Relaxed structures from a DFT study of H2Se adsorbed on bare Ir(111)

They can include metastable forms and reference structures, such as a clean host or a free molecule. Learned potentials proposed many of the starting structures, and made any amorphous part.

A slab (H2Ir64Se), relaxed in r2SCAN+rVV10 with the first 32 atoms held:
67
Lattice="10.8437 0 0 -5.4218 9.3909 0 0 0 24" pbc="T T F"
Ir 0 1.565 5
Ir 2.711 1.565 5
Ir 5.422 1.565 5
Ir 8.133 1.565 5
Ir -1.355 3.913 5
Ir 1.355 3.913 5
Ir 4.066 3.913 5
Ir 6.777 3.913 5
Ir -2.711 6.261 5
Ir 0 6.261 5
Ir 2.711 6.261 5
Ir 5.422 6.261 5
Ir -4.066 8.608 5
Ir -1.355 8.608 5
Ir 1.355 8.608 5
Ir 4.066 8.608 5
Ir 1.355 0.783 7.213
Ir 4.066 0.783 7.213
Ir 6.777 0.783 7.213
Ir 9.488 0.783 7.213
Ir 0 3.13 7.213
Ir 2.711 3.13 7.213
Ir 5.422 3.13 7.213
Ir 8.133 3.13 7.213
Ir -1.355 5.478 7.213
Ir 1.355 5.478 7.213
Ir 4.066 5.478 7.213
Ir 6.777 5.478 7.213
Ir -2.711 7.826 7.213
Ir 0 7.826 7.213
Ir 2.711 7.826 7.213
Ir 5.422 7.826 7.213
Ir -1.348 2.347 9.389
Ir 1.361 2.348 9.391
Ir 4.073 2.345 9.391
Ir 6.783 2.344 9.391
Ir -2.7 4.694 9.39
Ir 0.006 4.702 9.412
Ir 2.711 4.695 9.392
Ir 5.427 4.691 9.39
Ir -4.058 7.039 9.391
Ir -1.342 7.035 9.411
Ir 1.351 7.035 9.413
Ir 4.068 7.038 9.391
Ir -5.416 9.388 9.39
Ir -2.703 9.385 9.392
Ir 0.007 9.382 9.391
Ir 2.714 9.384 9.389
Ir 0.003 1.561 11.564
Ir 2.713 1.564 11.563
Ir 5.427 1.565 11.565
Ir 8.137 1.561 11.563
Ir -1.366 3.893 11.559
Ir 1.374 3.891 11.565
Ir 4.073 3.909 11.565
Ir 6.781 3.908 11.563
Ir -2.732 6.253 11.561
Ir 2.742 6.255 11.561
Ir 5.426 6.259 11.562
Ir -4.065 8.608 11.564
Ir -1.361 8.631 11.56
Ir 1.368 8.626 11.563
Ir 4.072 8.607 11.563
Ir 0.001 6.258 11.665
Se 0.104 6.268 14.109
H -0.798 5.141 14.456
H -0.963 7.235 14.463

A slab (H2Ir64Se), relaxed in r2SCAN+rVV10 with the first 32 atoms held:
67
Lattice="10.8437 0 0 -5.4218 9.3909 0 0 0 24" pbc="T T F"
Ir 0 1.565 5
Ir 2.711 1.565 5
Ir 5.422 1.565 5
Ir 8.133 1.565 5
Ir -1.355 3.913 5
Ir 1.355 3.913 5
Ir 4.066 3.913 5
Ir 6.777 3.913 5
Ir -2.711 6.261 5
Ir 0 6.261 5
Ir 2.711 6.261 5
Ir 5.422 6.261 5
Ir -4.066 8.608 5
Ir -1.355 8.608 5
Ir 1.355 8.608 5
Ir 4.066 8.608 5
Ir 1.355 0.783 7.213
Ir 4.066 0.783 7.213
Ir 6.777 0.783 7.213
Ir 9.488 0.783 7.213
Ir 0 3.13 7.213
Ir 2.711 3.13 7.213
Ir 5.422 3.13 7.213
Ir 8.133 3.13 7.213
Ir -1.355 5.478 7.213
Ir 1.355 5.478 7.213
Ir 4.066 5.478 7.213
Ir 6.777 5.478 7.213
Ir -2.711 7.826 7.213
Ir 0 7.826 7.213
Ir 2.711 7.826 7.213
Ir 5.422 7.826 7.213
Ir -1.348 2.347 9.389
Ir 1.361 2.348 9.391
Ir 4.073 2.345 9.391
Ir 6.783 2.345 9.391
Ir -2.7 4.695 9.39
Ir 0.006 4.702 9.412
Ir 2.712 4.695 9.391
Ir 5.427 4.691 9.391
Ir -4.057 7.039 9.391
Ir -1.342 7.036 9.411
Ir 1.352 7.035 9.413
Ir 4.068 7.038 9.391
Ir -5.416 9.387 9.39
Ir -2.703 9.385 9.392
Ir 0.006 9.382 9.391
Ir 2.715 9.384 9.389
Ir 0.004 1.561 11.564
Ir 2.715 1.562 11.562
Ir 5.427 1.566 11.564
Ir 8.139 1.562 11.564
Ir -1.366 3.893 11.558
Ir 1.375 3.889 11.561
Ir 4.072 3.91 11.566
Ir 6.781 3.909 11.563
Ir -2.732 6.253 11.561
Ir 2.742 6.256 11.563
Ir 5.426 6.259 11.562
Ir -4.065 8.607 11.564
Ir -1.359 8.63 11.562
Ir 1.368 8.628 11.56
Ir 4.072 8.607 11.563
Ir 0.003 6.255 11.662
Se 0.092 6.316 14.106
H -0.199 4.906 14.461
H -1.297 6.698 14.457

A slab (H2Ir64Se), relaxed in r2SCAN+rVV10 with the first 32 atoms held:
67
Lattice="10.8437 0 0 -5.4218 9.3909 0 0 0 24" pbc="T T F"
Ir 0 1.565 5
Ir 2.711 1.565 5
Ir 5.422 1.565 5
Ir 8.133 1.565 5
Ir -1.355 3.913 5
Ir 1.355 3.913 5
Ir 4.066 3.913 5
Ir 6.777 3.913 5
Ir -2.711 6.261 5
Ir 0 6.261 5
Ir 2.711 6.261 5
Ir 5.422 6.261 5
Ir -4.066 8.608 5
Ir -1.355 8.608 5
Ir 1.355 8.608 5
Ir 4.066 8.608 5
Ir 1.355 0.783 7.213
Ir 4.066 0.783 7.213
Ir 6.777 0.783 7.213
Ir 9.488 0.783 7.213
Ir 0 3.13 7.213
Ir 2.711 3.13 7.213
Ir 5.422 3.13 7.213
Ir 8.133 3.13 7.213
Ir -1.355 5.478 7.213
Ir 1.355 5.478 7.213
Ir 4.066 5.478 7.213
Ir 6.777 5.478 7.213
Ir -2.711 7.826 7.213
Ir 0 7.826 7.213
Ir 2.711 7.826 7.213
Ir 5.422 7.826 7.213
Ir -1.351 2.346 9.382
Ir 1.362 2.343 9.389
Ir 4.073 2.339 9.385
Ir 6.78 2.339 9.386
Ir -2.7 4.701 9.395
Ir 0.005 4.704 9.403
Ir 2.713 4.697 9.385
Ir 5.429 4.692 9.383
Ir -4.055 7.039 9.386
Ir -1.345 7.044 9.413
Ir 1.349 7.042 9.401
Ir 4.068 7.037 9.388
Ir -5.413 9.387 9.386
Ir -2.695 9.376 9.406
Ir -0.001 9.377 9.404
Ir 2.71 9.381 9.393
Ir -0.006 1.567 11.557
Ir 2.708 1.597 11.556
Ir 5.426 1.61 11.559
Ir 8.137 1.562 11.552
Ir -1.352 3.868 11.582
Ir 1.377 3.897 11.558
Ir 4.071 3.911 11.559
Ir 6.769 3.895 11.56
Ir -2.782 6.222 11.583
Ir 2.756 6.232 11.563
Ir 5.415 6.253 11.559
Ir -4.1 8.609 11.596
Ir 1.403 8.627 11.609
Ir 4.082 8.609 11.551
Ir 0.051 6.227 11.667
Ir -1.372 8.654 11.704
H -1.388 5.402 12.585
H -2.76 8.583 12.781
Se 0.111 7.866 13.476

A slab (H2Ir64Se), relaxed in rev-vdW-DF2 with the first 32 atoms held:
67
Lattice="10.9141 0 0 -5.4571 9.4519 0 0 0 24.156" pbc="T T F"
Ir 0 1.575 5.033
Ir 2.729 1.575 5.033
Ir 5.457 1.575 5.033
Ir 8.186 1.575 5.033
Ir -1.364 3.938 5.033
Ir 1.364 3.938 5.033
Ir 4.092 3.938 5.033
Ir 6.821 3.938 5.033
Ir -2.729 6.302 5.033
Ir 0 6.302 5.033
Ir 2.729 6.302 5.033
Ir 5.457 6.302 5.033
Ir -4.092 8.664 5.033
Ir -1.364 8.664 5.033
Ir 1.364 8.664 5.033
Ir 4.092 8.664 5.033
Ir 1.364 0.788 7.26
Ir 4.092 0.788 7.26
Ir 6.821 0.788 7.26
Ir 9.55 0.788 7.26
Ir 0 3.15 7.26
Ir 2.729 3.15 7.26
Ir 5.457 3.15 7.26
Ir 8.186 3.15 7.26
Ir -1.364 5.514 7.26
Ir 1.364 5.514 7.26
Ir 4.092 5.514 7.26
Ir 6.821 5.514 7.26
Ir -2.729 7.877 7.26
Ir 0 7.877 7.26
Ir 2.729 7.877 7.26
Ir 5.457 7.877 7.26
Ir -5.453 9.446 9.45
Ir -1.359 2.36 9.452
Ir 1.372 2.363 9.45
Ir 4.098 2.363 9.451
Ir 6.827 2.361 9.452
Ir -2.723 4.722 9.451
Ir 0.01 4.725 9.452
Ir 2.734 4.734 9.474
Ir 5.458 4.725 9.452
Ir -4.091 7.085 9.451
Ir -1.356 7.085 9.452
Ir 1.377 7.081 9.471
Ir 4.089 7.081 9.472
Ir -2.723 9.449 9.451
Ir 0.007 9.447 9.452
Ir 2.734 9.444 9.451
Ir 0.006 1.572 11.639
Ir 2.732 1.571 11.639
Ir 5.46 1.573 11.638
Ir 8.191 1.574 11.639
Ir -1.362 3.933 11.639
Ir 1.353 3.918 11.636
Ir 4.113 3.914 11.638
Ir 6.827 3.935 11.641
Ir -2.725 6.3 11.637
Ir -0.022 6.294 11.637
Ir 5.486 6.296 11.637
Ir -4.088 8.663 11.64
Ir -1.363 8.664 11.64
Ir 1.36 8.685 11.636
Ir 4.104 8.683 11.634
Ir 2.734 6.302 11.729
Se 2.727 6.178 14.198
H 1.626 7.135 14.546
H 3.748 7.218 14.552

A slab (H2Ir64Se), relaxed in vdW-DF2 with the first 32 atoms held:
67
Lattice="11.2731 0 0 -5.6365 9.7628 0 0 0 24.9504" pbc="T T F"
Ir 0 1.627 5.198
Ir 2.818 1.627 5.198
Ir 5.637 1.627 5.198
Ir 8.455 1.627 5.198
Ir -1.409 4.068 5.198
Ir 1.409 4.068 5.198
Ir 4.227 4.068 5.198
Ir 7.045 4.068 5.198
Ir -2.818 6.509 5.198
Ir 0 6.509 5.198
Ir 2.818 6.509 5.198
Ir 5.637 6.509 5.198
Ir -4.227 8.949 5.198
Ir -1.409 8.949 5.198
Ir 1.409 8.949 5.198
Ir 4.227 8.949 5.198
Ir 1.409 0.814 7.499
Ir 4.227 0.814 7.499
Ir 7.045 0.814 7.499
Ir 9.864 0.814 7.499
Ir 0 3.254 7.499
Ir 2.818 3.254 7.499
Ir 5.637 3.254 7.499
Ir 8.455 3.254 7.499
Ir -1.409 5.695 7.499
Ir 1.409 5.695 7.499
Ir 4.227 5.695 7.499
Ir 7.045 5.695 7.499
Ir -2.818 8.136 7.499
Ir 0 8.136 7.499
Ir 2.818 8.136 7.499
Ir 5.637 8.136 7.499
Ir -1.408 2.44 9.757
Ir 1.413 2.444 9.755
Ir 4.228 2.444 9.756
Ir 7.048 2.441 9.757
Ir -2.817 4.879 9.757
Ir 0.008 4.883 9.757
Ir 2.82 4.895 9.787
Ir 5.632 4.884 9.758
Ir -1.404 7.32 9.757
Ir 1.421 7.315 9.784
Ir 4.217 7.314 9.786
Ir 7.043 7.32 9.756
Ir -2.817 9.762 9.756
Ir 0.004 9.759 9.757
Ir 2.82 9.756 9.756
Ir 5.636 9.758 9.754
Ir 0.003 1.626 12.021
Ir 2.818 1.625 12.02
Ir 5.637 1.626 12.019
Ir 8.457 1.628 12.02
Ir 1.393 4.046 12.018
Ir 4.248 4.039 12.015
Ir -1.41 4.065 12.021
Ir 7.049 4.066 12.022
Ir -2.82 6.509 12.019
Ir -0.032 6.504 12.016
Ir 5.667 6.506 12.02
Ir -4.226 8.95 12.021
Ir -1.411 8.95 12.02
Ir 1.4 8.977 12.016
Ir 4.238 8.975 12.014
Ir 2.818 6.511 12.143
Se 2.877 6.388 14.718
H 1.471 6.762 15.08
H 3.345 7.765 15.082

A slab (H2Ir64Se), relaxed in RPBE with the first 32 atoms held:
67
Lattice="10.9911 0 0 -5.4956 9.5186 0 0 0 24.3264" pbc="T T F"
Ir 0 1.586 5.068
Ir 2.748 1.586 5.068
Ir 5.496 1.586 5.068
Ir 8.244 1.586 5.068
Ir -1.373 3.966 5.068
Ir 1.373 3.966 5.068
Ir 4.121 3.966 5.068
Ir 6.869 3.966 5.068
Ir -2.748 6.346 5.068
Ir 0 6.346 5.068
Ir 2.748 6.346 5.068
Ir 5.496 6.346 5.068
Ir -4.121 8.725 5.068
Ir -1.373 8.725 5.068
Ir 1.373 8.725 5.068
Ir 4.121 8.725 5.068
Ir 1.373 0.794 7.311
Ir 4.121 0.794 7.311
Ir 6.869 0.794 7.311
Ir 9.617 0.794 7.311
Ir 0 3.173 7.311
Ir 2.748 3.173 7.311
Ir 5.496 3.173 7.311
Ir 8.244 3.173 7.311
Ir -1.373 5.553 7.311
Ir 1.373 5.553 7.311
Ir 4.121 5.553 7.311
Ir 6.869 5.553 7.311
Ir -2.748 7.932 7.311
Ir 0 7.932 7.311
Ir 2.748 7.932 7.311
Ir 5.496 7.932 7.311
Ir -1.369 2.377 9.515
Ir 1.381 2.38 9.514
Ir 4.126 2.381 9.515
Ir 6.875 2.378 9.514
Ir -2.743 4.756 9.514
Ir 0.01 4.759 9.515
Ir 2.753 4.77 9.541
Ir 5.495 4.759 9.515
Ir -1.366 7.135 9.516
Ir 1.388 7.131 9.537
Ir 4.116 7.13 9.539
Ir 6.87 7.135 9.515
Ir -5.492 9.513 9.513
Ir -2.743 9.516 9.513
Ir 0.007 9.513 9.515
Ir 2.753 9.511 9.514
Ir 0.004 1.584 11.717
Ir 2.75 1.583 11.716
Ir 5.498 1.585 11.715
Ir 8.248 1.586 11.716
Ir 1.36 3.945 11.713
Ir 4.142 3.941 11.715
Ir -1.373 3.962 11.717
Ir 6.875 3.963 11.719
Ir -2.745 6.345 11.715
Ir -0.024 6.339 11.714
Ir 5.525 6.341 11.714
Ir -4.117 8.725 11.717
Ir -1.374 8.726 11.717
Ir 1.369 8.749 11.713
Ir 4.132 8.746 11.711
Ir 2.752 6.347 11.836
Se 2.751 6.185 14.327
H 1.656 7.124 14.725
H 3.763 7.211 14.73

A slab (H2Ir64Se), relaxed in rev-vdW-DF2 with the first 32 atoms held:
67
Lattice="10.9141 0 0 -5.4571 9.4519 0 0 0 24.156" pbc="T T F"
Ir 0 1.575 5.033
Ir 2.729 1.575 5.033
Ir 5.457 1.575 5.033
Ir 8.186 1.575 5.033
Ir -1.364 3.938 5.033
Ir 1.364 3.938 5.033
Ir 4.092 3.938 5.033
Ir 6.821 3.938 5.033
Ir -2.729 6.302 5.033
Ir 0 6.302 5.033
Ir 2.729 6.302 5.033
Ir 5.457 6.302 5.033
Ir -4.092 8.664 5.033
Ir -1.364 8.664 5.033
Ir 1.364 8.664 5.033
Ir 4.092 8.664 5.033
Ir 1.364 0.788 7.26
Ir 4.092 0.788 7.26
Ir 6.821 0.788 7.26
Ir 9.55 0.788 7.26
Ir 0 3.15 7.26
Ir 2.729 3.15 7.26
Ir 5.457 3.15 7.26
Ir 8.186 3.15 7.26
Ir -1.364 5.514 7.26
Ir 1.364 5.514 7.26
Ir 4.092 5.514 7.26
Ir 6.821 5.514 7.26
Ir -2.729 7.877 7.26
Ir 0 7.877 7.26
Ir 2.729 7.877 7.26
Ir 5.457 7.877 7.26
Ir 4.097 2.36 9.446
Ir 6.83 2.363 9.447
Ir 2.728 4.722 9.446
Ir 5.465 4.727 9.448
Ir -2.725 9.445 9.449
Ir 0.002 9.446 9.446
Ir 2.739 9.449 9.447
Ir -1.355 2.373 9.466
Ir 1.366 2.362 9.456
Ir -2.715 4.727 9.466
Ir 0 4.726 9.471
Ir -4.08 7.082 9.458
Ir -1.357 7.078 9.463
Ir 1.362 7.081 9.453
Ir 4.101 7.088 9.455
Ir -5.451 9.449 9.45
Ir 2.75 1.565 11.637
Ir 5.463 1.571 11.635
Ir 8.169 1.565 11.633
Ir 4.098 3.937 11.633
Ir 6.781 3.913 11.638
Ir 2.723 6.293 11.633
Ir -1.359 8.706 11.638
Ir 1.369 8.663 11.629
Ir 0.007 1.547 11.66
Ir -1.399 3.915 11.735
Ir 1.441 3.924 11.663
Ir -2.757 6.321 11.688
Ir 0.043 6.331 11.703
Ir 5.449 6.267 11.656
Ir -4.066 8.683 11.653
Ir 4.055 8.683 11.662
H 0.017 3.074 12.68
H 5.437 7.884 12.665
Se -1.384 5.588 13.55

A slab (H2Ir64Se), relaxed in vdW-DF2 with the first 32 atoms held:
67
Lattice="11.2731 0 0 -5.6365 9.7628 0 0 0 24.9504" pbc="T T F"
Ir 0 1.627 5.198
Ir 2.818 1.627 5.198
Ir 5.637 1.627 5.198
Ir 8.455 1.627 5.198
Ir -1.409 4.068 5.198
Ir 1.409 4.068 5.198
Ir 4.227 4.068 5.198
Ir 7.045 4.068 5.198
Ir -2.818 6.509 5.198
Ir 0 6.509 5.198
Ir 2.818 6.509 5.198
Ir 5.637 6.509 5.198
Ir -4.227 8.949 5.198
Ir -1.409 8.949 5.198
Ir 1.409 8.949 5.198
Ir 4.227 8.949 5.198
Ir 1.409 0.814 7.499
Ir 4.227 0.814 7.499
Ir 7.045 0.814 7.499
Ir 9.864 0.814 7.499
Ir 0 3.254 7.499
Ir 2.818 3.254 7.499
Ir 5.637 3.254 7.499
Ir 8.455 3.254 7.499
Ir -1.409 5.695 7.499
Ir 1.409 5.695 7.499
Ir 4.227 5.695 7.499
Ir 7.045 5.695 7.499
Ir -2.818 8.136 7.499
Ir 0 8.136 7.499
Ir 2.818 8.136 7.499
Ir 5.637 8.136 7.499
Ir 4.231 2.438 9.748
Ir 0.005 0 9.758
Ir 1.407 2.441 9.761
Ir 7.055 2.441 9.751
Ir -1.398 2.459 9.779
Ir -2.802 4.884 9.775
Ir -0.002 4.883 9.778
Ir 2.813 4.878 9.751
Ir 5.645 4.886 9.753
Ir -4.212 7.313 9.769
Ir -1.403 7.309 9.77
Ir 1.401 7.311 9.763
Ir 4.235 7.323 9.761
Ir -2.818 9.754 9.754
Ir 0.001 9.755 9.75
Ir 2.831 9.759 9.752
Ir 0.007 1.592 12.047
Ir 2.843 1.616 12.017
Ir 5.646 1.622 12.013
Ir 8.432 1.616 12.014
Ir 6.994 4.036 12.018
Ir 1.508 4.053 12.046
Ir 4.233 4.068 12.012
Ir 2.806 6.497 12.014
Ir 5.627 6.461 12.04
Ir 1.414 8.947 12.008
Ir -4.19 8.976 12.037
Ir -1.405 9.003 12.016
Ir 4.177 8.975 12.048
Ir -1.465 4.038 12.141
Ir -2.855 6.533 12.085
Ir 0.053 6.55 12.106
H 0.019 3.174 13.017
H 5.605 8.143 12.998
Se -1.432 5.782 13.985

A slab (H2Ir64Se), relaxed in RPBE with the first 32 atoms held:
67
Lattice="10.9911 0 0 -5.4956 9.5186 0 0 0 24.3264" pbc="T T F"
Ir 0 1.586 5.068
Ir 2.748 1.586 5.068
Ir 5.496 1.586 5.068
Ir 8.244 1.586 5.068
Ir -1.373 3.966 5.068
Ir 1.373 3.966 5.068
Ir 4.121 3.966 5.068
Ir 6.869 3.966 5.068
Ir -2.748 6.346 5.068
Ir 0 6.346 5.068
Ir 2.748 6.346 5.068
Ir 5.496 6.346 5.068
Ir -4.121 8.725 5.068
Ir -1.373 8.725 5.068
Ir 1.373 8.725 5.068
Ir 4.121 8.725 5.068
Ir 1.373 0.794 7.311
Ir 4.121 0.794 7.311
Ir 6.869 0.794 7.311
Ir 9.617 0.794 7.311
Ir 0 3.173 7.311
Ir 2.748 3.173 7.311
Ir 5.496 3.173 7.311
Ir 8.244 3.173 7.311
Ir -1.373 5.553 7.311
Ir 1.373 5.553 7.311
Ir 4.121 5.553 7.311
Ir 6.869 5.553 7.311
Ir -2.748 7.932 7.311
Ir 0 7.932 7.311
Ir 2.748 7.932 7.311
Ir 5.496 7.932 7.311
Ir -1.364 2.392 9.53
Ir 1.375 2.378 9.518
Ir 4.126 2.376 9.508
Ir 6.878 2.38 9.511
Ir -2.733 4.761 9.53
Ir 0 4.76 9.534
Ir 2.747 4.755 9.509
Ir 5.504 4.76 9.511
Ir -4.108 7.131 9.522
Ir -1.367 7.127 9.526
Ir 1.371 7.13 9.518
Ir 4.129 7.138 9.518
Ir -5.49 9.516 9.513
Ir -2.745 9.511 9.512
Ir 0.002 9.512 9.509
Ir 2.758 9.516 9.51
Ir 0.008 1.559 11.739
Ir 2.77 1.576 11.715
Ir 5.502 1.583 11.712
Ir 8.226 1.575 11.711
Ir 1.454 3.95 11.743
Ir 6.827 3.94 11.716
Ir 4.127 3.965 11.711
Ir 2.74 6.337 11.711
Ir 5.487 6.311 11.736
Ir -4.095 8.745 11.733
Ir 1.38 8.724 11.707
Ir 4.084 8.744 11.742
Ir -1.369 8.77 11.715
Ir -1.409 3.943 11.825
Ir -2.776 6.365 11.773
Ir 0.043 6.378 11.789
H 0.007 3.095 12.745
H 5.474 7.94 12.728
Se -1.393 5.628 13.639
